Relaxed structures from a DFT study of an adlayer of PhEt on Mo(321)

They can include metastable forms and reference structures, such as a clean host or a free molecule. Learned potentials proposed many of the starting structures, and made any amorphous part.

A slab (C16H20Mo99), relaxed in rev-vdW-DF2 with the first 45 atoms held:
135
Lattice="13.6343 0 0 -5.9991 12.2436 0 0 0 27.5" pbc="T T F"
Mo 0 0 6
Mo 2.363 1.36 6
Mo 4.727 2.721 6
Mo 7.09 4.081 6
Mo 9.453 5.442 6
Mo -1.818 6.802 6
Mo 0.545 8.162 6
Mo 2.909 9.523 6
Mo 5.272 10.883 6
Mo 9.271 0.291 6.841
Mo 11.635 1.652 6.841
Mo 0.364 3.012 6.841
Mo 2.727 4.373 6.841
Mo 5.09 5.733 6.841
Mo 7.453 7.093 6.841
Mo -3.818 8.454 6.841
Mo -1.454 9.814 6.841
Mo 0.909 11.175 6.841
Mo 4.908 0.583 7.683
Mo 7.272 1.943 7.683
Mo 9.635 3.304 7.683
Mo -1.636 4.664 7.683
Mo 0.727 6.025 7.683
Mo 3.09 7.385 7.683
Mo 5.454 8.745 7.683
Mo 7.817 10.106 7.683
Mo -3.454 11.466 7.683
Mo 0.545 0.875 8.525
Mo 2.909 2.235 8.525
Mo 5.272 3.595 8.525
Mo 7.635 4.956 8.525
Mo 9.998 6.316 8.525
Mo -1.272 7.677 8.525
Mo 1.091 9.037 8.525
Mo 3.454 10.397 8.525
Mo 5.817 11.758 8.525
Mo 9.817 1.166 9.366
Mo 12.18 2.526 9.366
Mo 0.909 3.887 9.366
Mo 3.272 5.247 9.366
Mo 5.636 6.608 9.366
Mo 7.999 7.968 9.366
Mo -3.272 9.328 9.366
Mo -0.909 10.689 9.366
Mo 1.454 12.049 9.366
Mo 3.099 0.108 10.214
Mo 5.464 1.476 10.207
Mo 7.823 2.832 10.224
Mo 10.181 4.201 10.216
Mo -1.09 5.556 10.219
Mo 1.275 6.918 10.224
Mo 3.642 8.277 10.211
Mo 6.002 9.639 10.206
Mo -5.267 11 10.217
Mo 5.849 4.496 11.042
Mo 8.201 5.855 11.047
Mo -0.708 8.57 11.043
Mo 1.656 9.931 11.04
Mo 12.394 0.422 11.065
Mo 1.121 1.78 11.068
Mo 3.494 3.139 11.072
Mo -3.081 7.219 11.092
Mo 4.019 11.299 11.085
Mo 8.015 0.699 11.928
Mo 10.396 2.08 11.905
Mo -0.883 3.437 11.908
Mo 1.466 4.785 11.896
Mo 3.83 6.137 11.879
Mo 6.196 7.489 11.873
Mo 8.553 8.871 11.93
Mo -2.718 10.217 11.883
Mo -0.34 11.57 11.872
Mo 1.851 7.768 12.735
Mo 3.663 0.974 12.759
Mo 6.018 2.393 12.77
Mo 8.392 3.689 12.762
Mo 10.718 5.081 12.784
Mo -0.535 6.454 12.766
Mo 4.174 9.141 12.773
Mo 6.562 10.53 12.775
Mo -4.671 11.852 12.796
Mo 12.897 1.236 13.485
Mo 1.598 2.581 13.48
Mo 3.959 3.987 13.462
Mo 6.355 5.429 13.538
Mo -2.552 8.092 13.459
Mo -0.172 9.503 13.546
Mo 4.554 12.148 13.49
Mo 8.706 6.649 13.633
Mo 2.175 10.723 13.62
Mo 6.125 0.349 14.246
Mo 8.606 1.514 14.245
Mo 10.94 2.898 14.231
Mo -0.366 4.238 14.227
Mo 1.993 5.574 14.195
Mo 6.668 8.501 14.246
Mo 4.394 6.957 14.328
Mo -4.487 9.684 14.27
Mo -2.138 11.019 14.321
C 1.033 9.824 15.65
C 7.553 5.684 15.655
H 7.858 4.655 15.863
C 6.109 5.973 15.855
C 8.564 6.7 15.87
H 1.34 8.801 15.886
C -0.413 10.113 15.852
C 2.032 10.857 15.858
C 8.124 8.08 16.1
C 1.582 12.234 16.107
H 3.492 7.282 16.193
C 5.729 7.361 16.237
C -0.776 11.505 16.219
H 9.541 6.388 16.25
H 3.01 10.561 16.252
H 5.573 5.162 16.358
H -0.953 9.315 16.376
C 6.222 0.27 16.479
H 8.353 0.695 16.488
C 6.76 8.343 16.466
H 8.89 8.785 16.488
H -1.744 11.663 16.73
H 4.847 1.859 16.918
H 6.545 2.343 16.923
C 4.371 7.586 16.871
H 6.497 9.296 16.934
H 4.226 8.667 17.028
C 5.856 1.534 17.222
H 4.179 5.722 18.001
C 4.135 6.807 18.169
H 3.145 7.044 18.586
C 5.912 1.332 18.744
H 4.901 7.072 18.913
H 5.211 0.547 19.063
H 6.921 1.034 19.065
H 5.646 2.261 19.269

A slab (C24H30Mo99), relaxed in rev-vdW-DF2 with the first 45 atoms held:
153
Lattice="13.6343 0 0 -5.9991 12.2436 0 0 0 27.5" pbc="T T F"
Mo 0 0 6
Mo 2.363 1.36 6
Mo 4.727 2.721 6
Mo 7.09 4.081 6
Mo 9.453 5.442 6
Mo -1.818 6.802 6
Mo 0.545 8.162 6
Mo 2.909 9.523 6
Mo 5.272 10.883 6
Mo 9.271 0.291 6.841
Mo 11.635 1.652 6.841
Mo 0.364 3.012 6.841
Mo 2.727 4.373 6.841
Mo 5.09 5.733 6.841
Mo 7.453 7.093 6.841
Mo -3.818 8.454 6.841
Mo -1.454 9.814 6.841
Mo 0.909 11.175 6.841
Mo 4.908 0.583 7.683
Mo 7.272 1.943 7.683
Mo 9.635 3.304 7.683
Mo -1.636 4.664 7.683
Mo 0.727 6.025 7.683
Mo 3.09 7.385 7.683
Mo 5.454 8.745 7.683
Mo 7.817 10.106 7.683
Mo -3.454 11.466 7.683
Mo 0.545 0.875 8.525
Mo 2.909 2.235 8.525
Mo 5.272 3.595 8.525
Mo 7.635 4.956 8.525
Mo 9.998 6.316 8.525
Mo -1.272 7.677 8.525
Mo 1.091 9.037 8.525
Mo 3.454 10.397 8.525
Mo 5.817 11.758 8.525
Mo 9.817 1.166 9.366
Mo 12.18 2.526 9.366
Mo 0.909 3.887 9.366
Mo 3.272 5.247 9.366
Mo 5.636 6.608 9.366
Mo 7.999 7.968 9.366
Mo -3.272 9.328 9.366
Mo -0.909 10.689 9.366
Mo 1.454 12.049 9.366
Mo 3.09 0.112 10.214
Mo 5.457 1.475 10.206
Mo 7.817 2.834 10.225
Mo 10.181 4.196 10.216
Mo -1.091 5.557 10.211
Mo 1.269 6.917 10.223
Mo 3.635 8.276 10.211
Mo 6 9.637 10.206
Mo -5.272 10.997 10.225
Mo 12.384 0.412 11.035
Mo 1.105 1.774 11.04
Mo 5.843 4.494 11.038
Mo 8.199 5.854 11.041
Mo -0.706 8.573 11.042
Mo 1.651 9.935 11.038
Mo 3.472 3.131 11.084
Mo -3.075 7.213 11.091
Mo 4.016 11.298 11.085
Mo 8.006 0.705 11.923
Mo 10.377 2.061 11.878
Mo -0.888 3.413 11.872
Mo 1.461 4.787 11.917
Mo 3.828 6.138 11.872
Mo 6.201 7.491 11.87
Mo 8.549 8.863 11.926
Mo -2.714 10.216 11.878
Mo -0.342 11.572 11.87
Mo 3.64 0.981 12.76
Mo 6.023 2.388 12.77
Mo 8.422 3.682 12.766
Mo 10.73 5.065 12.779
Mo -0.522 6.467 12.776
Mo 1.868 7.765 12.758
Mo 4.171 9.15 12.762
Mo 6.563 10.554 12.763
Mo -4.671 11.84 12.76
Mo 12.907 1.334 13.522
Mo 3.996 4.002 13.454
Mo 6.363 5.421 13.536
Mo -2.554 8.085 13.468
Mo -0.176 9.502 13.542
Mo 4.535 12.172 13.465
Mo 1.62 2.557 13.624
Mo 8.701 6.643 13.643
Mo 2.164 10.725 13.62
Mo 6.113 0.339 14.243
Mo 2.078 5.589 14.246
Mo 6.638 8.509 14.237
Mo 8.621 1.512 14.255
Mo 10.967 2.86 14.335
Mo -0.406 4.388 14.256
Mo 4.396 6.931 14.316
Mo -4.478 9.667 14.255
Mo -2.138 11.01 14.321
C 0.477 1.498 15.624
C 7.543 5.702 15.618
C 1.023 9.805 15.647
H 0.728 0.45 15.807
C 1.546 2.454 15.836
C 6.096 6.007 15.843
C 12.694 1.871 15.851
H 7.831 4.674 15.861
C 8.586 6.697 15.868
H 1.327 8.779 15.875
C -0.422 10.104 15.854
C 2.03 10.828 15.857
C 1.177 3.85 16.051
C 8.133 8.09 16.051
C 1.59 12.21 16.092
H 2.515 2.097 16.196
C -1.227 3.276 16.233
H 10.199 5.329 16.23
C 5.751 7.394 16.226
H 3.007 10.521 16.244
C -0.774 11.499 16.223
H 12.107 1.096 16.356
H 1.995 4.521 16.397
H 5.554 5.208 16.363
C 6.783 8.373 16.448
H 8.913 8.793 16.431
H -0.965 9.31 16.381
C 6.234 0.258 16.47
H 8.368 0.67 16.465
C -0.151 4.224 16.455
H -3.038 7.019 16.534
C 9.801 6.262 16.663
H -1.735 11.658 16.748
H 11.488 3.462 16.815
H 4.801 7.561 16.761
H 4.879 1.863 16.924
H 6.58 2.33 16.912
H 6.535 9.332 16.909
H 0.423 6.201 17.05
H -1.314 5.924 17.085
C 5.888 1.525 17.218
C -0.347 5.454 17.312
C 9.478 6.076 18.152
H 8.713 5.295 18.291
H 9.087 7.006 18.593
C 5.955 1.324 18.739
H 10.372 5.781 18.722
C -0.261 5.119 18.808
H 6.964 1.015 19.05
H 5.249 0.546 19.066
H -1.031 4.386 19.094
H 0.72 4.687 19.057
H 5.704 2.256 19.268
H -0.405 6.021 19.421

A slab (C24H30Mo99), relaxed in rev-vdW-DF2 with the first 45 atoms held:
153
Lattice="13.6343 0 0 -5.9991 12.2436 0 0 0 27.5" pbc="T T F"
Mo 0 0 6
Mo 2.363 1.36 6
Mo 4.727 2.721 6
Mo 7.09 4.081 6
Mo 9.453 5.442 6
Mo -1.818 6.802 6
Mo 0.545 8.162 6
Mo 2.909 9.523 6
Mo 5.272 10.883 6
Mo 9.271 0.291 6.841
Mo 11.635 1.652 6.841
Mo 0.364 3.012 6.841
Mo 2.727 4.373 6.841
Mo 5.09 5.733 6.841
Mo 7.453 7.093 6.841
Mo -3.818 8.454 6.841
Mo -1.454 9.814 6.841
Mo 0.909 11.175 6.841
Mo 4.908 0.583 7.683
Mo 7.272 1.943 7.683
Mo 9.635 3.304 7.683
Mo -1.636 4.664 7.683
Mo 0.727 6.025 7.683
Mo 3.09 7.385 7.683
Mo 5.454 8.745 7.683
Mo 7.817 10.106 7.683
Mo -3.454 11.466 7.683
Mo 0.545 0.875 8.525
Mo 2.909 2.235 8.525
Mo 5.272 3.595 8.525
Mo 7.635 4.956 8.525
Mo 9.998 6.316 8.525
Mo -1.272 7.677 8.525
Mo 1.091 9.037 8.525
Mo 3.454 10.397 8.525
Mo 5.817 11.758 8.525
Mo 9.817 1.166 9.366
Mo 12.18 2.526 9.366
Mo 0.909 3.887 9.366
Mo 3.272 5.247 9.366
Mo 5.636 6.608 9.366
Mo 7.999 7.968 9.366
Mo -3.272 9.328 9.366
Mo -0.909 10.689 9.366
Mo 1.454 12.049 9.366
Mo 3.091 0.113 10.213
Mo 5.455 1.475 10.207
Mo 7.816 2.835 10.225
Mo 10.18 4.195 10.213
Mo -1.089 5.556 10.207
Mo 1.271 6.916 10.224
Mo 3.636 8.276 10.213
Mo 6 9.637 10.207
Mo -5.273 10.997 10.224
Mo 12.386 0.413 11.039
Mo 1.107 1.773 11.039
Mo 5.841 4.494 11.039
Mo 8.197 5.854 11.039
Mo -0.703 8.575 11.039
Mo 1.653 9.935 11.039
Mo 3.472 3.134 11.085
Mo -3.072 7.215 11.085
Mo 4.017 11.296 11.085
Mo 8.004 0.703 11.924
Mo 10.375 2.057 11.875
Mo -0.889 3.411 11.871
Mo 1.459 4.784 11.924
Mo 3.83 6.138 11.875
Mo 6.201 7.492 11.871
Mo 8.549 8.865 11.924
Mo -2.714 10.219 11.875
Mo -0.343 11.573 11.871
Mo 3.633 0.985 12.767
Mo 6.018 2.39 12.77
Mo 8.414 3.679 12.761
Mo 10.723 5.067 12.767
Mo -0.527 6.471 12.77
Mo 1.87 7.761 12.761
Mo 4.179 9.148 12.767
Mo 6.563 10.552 12.769
Mo -4.675 11.842 12.761
Mo 12.914 1.341 13.54
Mo 3.989 4.01 13.462
Mo 6.369 5.422 13.54
Mo -2.555 8.091 13.462
Mo -0.175 9.503 13.54
Mo 4.535 12.172 13.462
Mo 1.62 2.561 13.62
Mo 8.71 6.642 13.62
Mo 2.166 10.723 13.62
Mo 6.108 0.34 14.244
Mo -0.436 4.421 14.244
Mo 6.654 8.502 14.244
Mo 8.611 1.511 14.253
Mo 10.948 2.853 14.32
Mo 2.066 5.592 14.253
Mo 4.403 6.934 14.32
Mo -4.479 9.673 14.253
Mo -2.141 11.015 14.32
C 0.477 1.64 15.646
C 7.565 5.723 15.647
C 1.021 9.803 15.646
H 0.786 0.616 15.875
C 12.665 1.934 15.85
C 1.479 2.667 15.858
H 7.875 4.699 15.876
C 6.119 6.016 15.851
C 8.567 6.75 15.858
H 1.329 8.778 15.875
C -0.425 10.098 15.851
C 2.023 10.829 15.857
C 1.035 4.046 16.099
C 8.123 8.129 16.1
C 1.581 12.209 16.098
H 2.456 2.362 16.246
C -1.327 3.326 16.22
H 9.545 6.446 16.246
C 5.761 7.408 16.22
H 3.001 10.524 16.246
C -0.782 11.49 16.221
H 12.122 1.137 16.372
H 5.577 5.219 16.373
H -0.968 9.301 16.374
C 6.223 0.253 16.472
H 8.356 0.67 16.474
C -0.323 4.333 16.473
H 1.81 4.751 16.477
C 6.765 8.415 16.472
H 8.898 8.835 16.477
H 11.344 3.481 16.743
H 4.798 7.564 16.742
H -1.744 11.647 16.743
H 4.859 1.85 16.921
H 6.558 2.323 16.926
H -1.689 5.928 16.923
H 0.01 6.403 16.93
H 5.398 10.011 16.917
H 7.097 10.486 16.927
C 5.866 1.515 17.223
C -0.68 5.593 17.225
C 6.406 9.678 17.222
C 5.92 1.308 18.744
C -0.627 5.382 18.745
C 6.455 9.47 18.743
H 5.217 0.522 19.059
H 6.928 1.005 19.063
H -1.328 4.594 19.059
H 0.382 5.082 19.064
H 5.752 8.683 19.056
H 7.463 9.169 19.064
H 5.656 2.235 19.274
H -0.893 6.307 19.278
H 6.188 10.396 19.272

A slab (C24H30Mo99), relaxed in rev-vdW-DF2 with the first 45 atoms held:
153
Lattice="13.6343 0 0 -5.9991 12.2436 0 0 0 27.5" pbc="T T F"
Mo 0 0 6
Mo 2.363 1.36 6
Mo 4.727 2.721 6
Mo 7.09 4.081 6
Mo 9.453 5.442 6
Mo -1.818 6.802 6
Mo 0.545 8.162 6
Mo 2.909 9.523 6
Mo 5.272 10.883 6
Mo 9.271 0.291 6.841
Mo 11.635 1.652 6.841
Mo 0.364 3.012 6.841
Mo 2.727 4.373 6.841
Mo 5.09 5.733 6.841
Mo 7.453 7.093 6.841
Mo -3.818 8.454 6.841
Mo -1.454 9.814 6.841
Mo 0.909 11.175 6.841
Mo 4.908 0.583 7.683
Mo 7.272 1.943 7.683
Mo 9.635 3.304 7.683
Mo -1.636 4.664 7.683
Mo 0.727 6.025 7.683
Mo 3.09 7.385 7.683
Mo 5.454 8.745 7.683
Mo 7.817 10.106 7.683
Mo -3.454 11.466 7.683
Mo 0.545 0.875 8.525
Mo 2.909 2.235 8.525
Mo 5.272 3.595 8.525
Mo 7.635 4.956 8.525
Mo 9.998 6.316 8.525
Mo -1.272 7.677 8.525
Mo 1.091 9.037 8.525
Mo 3.454 10.397 8.525
Mo 5.817 11.758 8.525
Mo 9.817 1.166 9.366
Mo 12.18 2.526 9.366
Mo 0.909 3.887 9.366
Mo 3.272 5.247 9.366
Mo 5.636 6.608 9.366
Mo 7.999 7.968 9.366
Mo -3.272 9.328 9.366
Mo -0.909 10.689 9.366
Mo 1.454 12.049 9.366
Mo 3.085 0.116 10.213
Mo 5.454 1.469 10.216
Mo 7.814 2.835 10.224
Mo 10.181 4.2 10.216
Mo -1.089 5.56 10.215
Mo 1.269 6.923 10.223
Mo 3.637 8.274 10.209
Mo 5.999 9.639 10.203
Mo -5.272 10.994 10.221
Mo 12.383 0.412 11.03
Mo 1.108 1.774 11.041
Mo 5.842 4.489 11.038
Mo 8.196 5.854 11.04
Mo 3.468 3.131 11.088
Mo -3.074 7.215 11.095
Mo -0.702 8.585 11.065
Mo 1.646 9.946 11.079
Mo 4.021 11.302 11.067
Mo 8.001 0.721 11.909
Mo 10.374 2.056 11.871
Mo -0.89 3.411 11.869
Mo 1.461 4.785 11.92
Mo 3.824 6.133 11.873
Mo 6.195 7.489 11.867
Mo 8.542 8.863 11.917
Mo -2.7 10.214 11.887
Mo -0.361 11.598 11.871
Mo -4.687 11.847 12.748
Mo 3.641 0.999 12.766
Mo 6.016 2.367 12.785
Mo 8.415 3.688 12.758
Mo 10.731 5.059 12.779
Mo -0.532 6.445 12.779
Mo 1.861 7.754 12.755
Mo 4.185 9.137 12.751
Mo 6.56 10.552 12.758
Mo 12.908 1.33 13.512
Mo 3.993 4.001 13.452
Mo 6.358 5.418 13.539
Mo -2.566 8.063 13.46
Mo 2.184 10.789 13.525
Mo 4.514 12.163 13.46
Mo 1.612 2.55 13.641
Mo 8.689 6.646 13.637
Mo -0.178 9.436 13.605
Mo 8.611 1.565 14.23
Mo 6.637 8.509 14.242
Mo -4.519 9.678 14.242
Mo 6.155 0.209 14.277
Mo 10.951 2.85 14.325
Mo -0.4 4.371 14.263
Mo 2.072 5.588 14.251
Mo 4.393 6.92 14.318
Mo -2.223 11.076 14.276
C 0.449 1.455 15.628
C 7.544 5.71 15.621
C 1.46 9.831 15.622
H 2.37 9.221 15.674
H 0.694 0.403 15.797
C 12.669 1.831 15.843
C 6.094 6.006 15.843
C 0.21 9.134 15.82
C 1.523 2.402 15.85
H 7.837 4.682 15.863
C 8.583 6.709 15.867
H 0.214 8.068 16.046
C -0.971 9.907 16.031
C 1.558 11.241 15.978
C 1.161 3.797 16.072
C 8.122 8.099 16.058
H 2.494 2.041 16.2
C -1.252 3.238 16.221
H 10.2 5.345 16.228
C 5.744 7.391 16.229
C -0.899 11.361 16.242
H 12.072 1.056 16.337
H 2.54 11.617 16.292
H 1.978 4.463 16.421
H 5.559 5.204 16.366
H 8.894 8.809 16.438
H -1.852 9.373 16.399
C 0.409 11.991 16.412
C -0.169 4.178 16.461
H -3.033 7.035 16.513
C 6.77 8.373 16.457
C 9.804 6.281 16.656
H 11.464 3.423 16.805
H 4.792 7.552 16.764
H -1.72 11.823 16.81
H 6.516 9.332 16.917
H 7.493 1.469 17.096
H -1.305 5.896 17.106
H 0.445 6.112 17.138
H 5.737 1.628 17.21
C -0.361 5.386 17.348
C 6.569 0.917 17.357
C 9.494 6.11 18.149
H 8.732 5.329 18.302
H 9.104 7.045 18.583
H 10.394 5.824 18.714
C 6.632 0.476 18.827
C -0.333 5.006 18.836
H 1.481 12.039 18.994
H -1.135 4.292 19.076
H 0.625 4.534 19.101
H -0.287 12.189 19.116
H 6.75 1.343 19.494
H -0.467 5.895 19.471

A slab (C24H30Mo99), relaxed in rev-vdW-DF2 with the first 45 atoms held:
153
Lattice="13.6343 0 0 -5.9991 12.2436 0 0 0 27.5" pbc="T T F"
Mo 0 0 6
Mo 2.363 1.36 6
Mo 4.727 2.721 6
Mo 7.09 4.081 6
Mo 9.453 5.442 6
Mo -1.818 6.802 6
Mo 0.545 8.162 6
Mo 2.909 9.523 6
Mo 5.272 10.883 6
Mo 9.271 0.291 6.841
Mo 11.635 1.652 6.841
Mo 0.364 3.012 6.841
Mo 2.727 4.373 6.841
Mo 5.09 5.733 6.841
Mo 7.453 7.093 6.841
Mo -3.818 8.454 6.841
Mo -1.454 9.814 6.841
Mo 0.909 11.175 6.841
Mo 4.908 0.583 7.683
Mo 7.272 1.943 7.683
Mo 9.635 3.304 7.683
Mo -1.636 4.664 7.683
Mo 0.727 6.025 7.683
Mo 3.09 7.385 7.683
Mo 5.454 8.745 7.683
Mo 7.817 10.106 7.683
Mo -3.454 11.466 7.683
Mo 0.545 0.875 8.525
Mo 2.909 2.235 8.525
Mo 5.272 3.595 8.525
Mo 7.635 4.956 8.525
Mo 9.998 6.316 8.525
Mo -1.272 7.677 8.525
Mo 1.091 9.037 8.525
Mo 3.454 10.397 8.525
Mo 5.817 11.758 8.525
Mo 9.817 1.166 9.366
Mo 12.18 2.526 9.366
Mo 0.909 3.887 9.366
Mo 3.272 5.247 9.366
Mo 5.636 6.608 9.366
Mo 7.999 7.968 9.366
Mo -3.272 9.328 9.366
Mo -0.909 10.689 9.366
Mo 1.454 12.049 9.366
Mo 3.091 0.114 10.213
Mo 5.455 1.476 10.21
Mo 7.815 2.834 10.225
Mo 10.18 4.194 10.213
Mo -1.089 5.555 10.207
Mo 1.273 6.915 10.225
Mo 3.636 8.276 10.213
Mo 6 9.638 10.206
Mo -5.274 10.998 10.223
Mo 12.386 0.414 11.039
Mo 1.109 1.774 11.04
Mo 5.841 4.494 11.043
Mo 8.198 5.854 11.038
Mo -0.703 8.573 11.034
Mo 1.653 9.937 11.038
Mo 3.473 3.134 11.087
Mo -3.071 7.216 11.084
Mo 4.016 11.298 11.086
Mo 8.001 0.705 11.928
Mo 10.373 2.057 11.878
Mo -0.888 3.41 11.871
Mo 1.461 4.782 11.925
Mo 3.833 6.138 11.877
Mo 6.201 7.492 11.869
Mo 8.549 8.866 11.921
Mo -2.714 10.219 11.871
Mo -0.344 11.574 11.872
Mo 3.637 0.983 12.773
Mo 6.017 2.388 12.776
Mo 8.412 3.681 12.762
Mo 10.723 5.066 12.767
Mo -0.527 6.468 12.767
Mo 1.87 7.757 12.76
Mo 4.178 9.149 12.762
Mo 6.563 10.555 12.768
Mo -4.672 11.842 12.761
Mo 12.915 1.34 13.54
Mo 3.994 4.008 13.465
Mo 6.376 5.429 13.548
Mo -2.555 8.092 13.459
Mo -0.177 9.498 13.525
Mo 4.531 12.174 13.461
Mo 1.622 2.558 13.621
Mo 8.715 6.65 13.61
Mo 2.164 10.72 13.622
Mo -0.435 4.42 14.244
Mo 6.651 8.519 14.24
Mo 6.11 0.322 14.256
Mo 8.606 1.515 14.259
Mo 10.948 2.851 14.32
Mo 2.07 5.589 14.253
Mo 4.407 6.935 14.319
Mo -4.478 9.679 14.252
Mo -2.14 11.017 14.322
C 0.477 1.641 15.649
C 7.586 5.787 15.647
C 1.019 9.733 15.635
H 1.32 8.702 15.84
C -0.421 10.037 15.837
H 0.786 0.617 15.878
C 12.665 1.935 15.852
C 1.479 2.668 15.859
H 7.917 4.777 15.898
C 6.134 6.059 15.853
C 8.57 6.833 15.852
C 2.029 10.748 15.855
C 1.036 4.048 16.098
C 8.107 8.206 16.095
C 1.6 12.126 16.118
H 2.457 2.364 16.245
H 6.882 2.93 16.204
C -1.327 3.328 16.22
H 9.55 6.542 16.248
C 5.758 7.447 16.224
H 3.011 10.433 16.223
C -0.771 11.429 16.211
H -0.976 9.239 16.344
H 12.122 1.139 16.374
H 5.605 5.259 16.383
C 6.245 0.18 16.491
H 8.391 0.566 16.485
C -0.322 4.335 16.472
H 1.811 4.753 16.475
C 6.745 8.469 16.474
H 8.871 8.921 16.479
H 11.344 3.484 16.742
H 4.789 7.591 16.737
H -1.722 11.58 16.756
H -1.688 5.929 16.925
H 0.011 6.406 16.924
H 5.352 10.043 16.913
H 7.041 10.55 16.903
H 4.839 1.694 17.028
C 6.794 2.584 17.25
C -0.678 5.597 17.223
C 6.368 9.732 17.212
C 5.857 1.384 17.325
H 7.802 2.351 17.627
H 6.405 3.417 17.854
H 5.782 1.046 18.377
C -0.617 5.39 18.744
C 6.434 9.542 18.735
H -1.32 4.605 19.063
H 0.392 5.086 19.058
H 5.745 8.749 19.064
H 7.449 9.258 19.051
H -0.877 6.317 19.275
H 6.161 10.471 19.257

A slab (C32H40Mo99), relaxed in rev-vdW-DF2 with the first 45 atoms held:
171
Lattice="13.6343 0 0 -5.9991 12.2436 0 0 0 27.5" pbc="T T F"
Mo 0 0 6
Mo 2.363 1.36 6
Mo 4.727 2.721 6
Mo 7.09 4.081 6
Mo 9.453 5.442 6
Mo -1.818 6.802 6
Mo 0.545 8.162 6
Mo 2.909 9.523 6
Mo 5.272 10.883 6
Mo 9.271 0.291 6.841
Mo 11.635 1.652 6.841
Mo 0.364 3.012 6.841
Mo 2.727 4.373 6.841
Mo 5.09 5.733 6.841
Mo 7.453 7.093 6.841
Mo -3.818 8.454 6.841
Mo -1.454 9.814 6.841
Mo 0.909 11.175 6.841
Mo 4.908 0.583 7.683
Mo 7.272 1.943 7.683
Mo 9.635 3.304 7.683
Mo -1.636 4.664 7.683
Mo 0.727 6.025 7.683
Mo 3.09 7.385 7.683
Mo 5.454 8.745 7.683
Mo 7.817 10.106 7.683
Mo -3.454 11.466 7.683
Mo 0.545 0.875 8.525
Mo 2.909 2.235 8.525
Mo 5.272 3.595 8.525
Mo 7.635 4.956 8.525
Mo 9.998 6.316 8.525
Mo -1.272 7.677 8.525
Mo 1.091 9.037 8.525
Mo 3.454 10.397 8.525
Mo 5.817 11.758 8.525
Mo 9.817 1.166 9.366
Mo 12.18 2.526 9.366
Mo 0.909 3.887 9.366
Mo 3.272 5.247 9.366
Mo 5.636 6.608 9.366
Mo 7.999 7.968 9.366
Mo -3.272 9.328 9.366
Mo -0.909 10.689 9.366
Mo 1.454 12.049 9.366
Mo 3.09 0.113 10.184
Mo 5.455 1.479 10.226
Mo 7.808 2.828 10.236
Mo 10.183 4.196 10.219
Mo -1.09 5.557 10.222
Mo 3.633 8.266 10.232
Mo 5.997 9.639 10.211
Mo -5.278 10.998 10.201
Mo 1.263 6.922 10.252
Mo 5.834 4.489 11.044
Mo 8.21 5.852 11.038
Mo -0.704 8.564 11.031
Mo 12.367 0.427 11.07
Mo 1.11 1.77 11.053
Mo 3.486 3.137 11.05
Mo -3.064 7.215 11.089
Mo 1.66 9.941 11.077
Mo 4.022 11.306 11.068
Mo 1.475 4.768 11.846
Mo -2.711 10.229 11.84
Mo 8.02 0.676 11.88
Mo 10.366 2.07 11.87
Mo -0.902 3.445 11.905
Mo 3.837 6.154 11.871
Mo 6.214 7.479 11.879
Mo 8.55 8.868 11.914
Mo -0.358 11.583 11.856
Mo 8.397 3.71 12.733
Mo 6.556 10.49 12.734
Mo -4.726 11.832 12.726
Mo 3.652 0.97 12.775
Mo 10.727 5.092 12.781
Mo 1.904 7.806 12.846
Mo 4.247 9.143 12.756
Mo 6.053 2.347 12.854
Mo -0.51 6.425 12.87
Mo 4.005 4.001 13.444
Mo 12.912 1.251 13.521
Mo 1.576 2.571 13.494
Mo 6.405 5.437 13.526
Mo -2.577 8.168 13.476
Mo -0.211 9.451 13.489
Mo 2.166 10.748 13.502
Mo 8.736 6.657 13.649
Mo 4.53 12.166 13.63
Mo 2.059 5.531 14.234
Mo 6.249 0.117 14.313
Mo 8.583 1.535 14.255
Mo 10.906 2.949 14.303
Mo -0.359 4.182 14.253
Mo 4.417 6.957 14.318
Mo 6.696 8.457 14.296
Mo -4.506 9.705 14.255
Mo -2.273 11.234 14.345
C 4.45 2.375 14.983
C 3.328 1.378 15.087
C -0.792 7.658 15.057
C 1.361 8.87 15.104
H 2.343 1.902 15.322
H 4.058 3.419 15.347
C -0.061 6.344 15.319
C 2.095 7.56 15.348
H -1.833 7.622 15.486
C -0.058 8.864 15.503
H 1.948 9.733 15.527
C 12.154 0.332 15.623
C 5.729 2.063 15.621
C 7.625 5.549 15.621
H 7.061 11.961 15.662
H 6.422 2.892 15.79
H 7.919 4.509 15.787
C 8.673 6.532 15.846
C 4.906 11.88 15.838
H -0.739 5.668 15.9
C 6.202 5.87 15.86
H 3.038 7.778 15.913
C 12.263 1.734 16.02
C 1.281 6.47 15.952
H 4.908 10.812 16.045
C 3.435 0.232 16.053
C 9.728 0.407 16.078
C 8.265 7.915 16.085
H 9.646 6.192 16.214
C 9.805 1.863 16.27
H -0.389 2.094 16.349
H 5.628 5.073 16.347
C 5.878 7.254 16.268
C 5.89 0.863 16.375
H -0.415 9.446 16.355
C -1.164 12.117 16.361
C 11.119 2.48 16.462
C 6.926 8.23 16.507
H 9.06 8.598 16.451
H 2.856 12.116 16.464
H 1.377 0.079 16.628
H 8.989 2.33 16.84
H 4.988 7.394 16.898
C 2.367 0.085 17.118
H 6.733 0.754 17.063
H -1.031 11.286 17.064
H 7.288 10.232 17.225
H -1.416 4.133 17.275
H 10.458 4.319 17.365
C 1.508 6.029 17.38
C 11.278 3.587 17.477
H 1.06 5.028 17.521
C 6.704 9.339 17.507
H 5.644 9.643 17.499
H 2.592 5.902 17.556
H -3.521 11.345 17.61
H 2.272 2.19 17.7
C 2.419 1.203 18.17
H -0.161 7.124 18.271
H 1.381 8.006 18.307
C 0.926 7.008 18.411
H 3.393 1.218 18.682
H 1.633 1.071 18.93
C 11.305 3.054 18.918
C 7.092 8.899 18.927
H 8.157 8.627 18.976
H 12.14 2.35 19.055
H 10.372 2.521 19.157
H 6.506 8.022 19.24
H 1.103 6.656 19.438
H 11.424 3.875 19.64
H 6.911 9.708 19.65
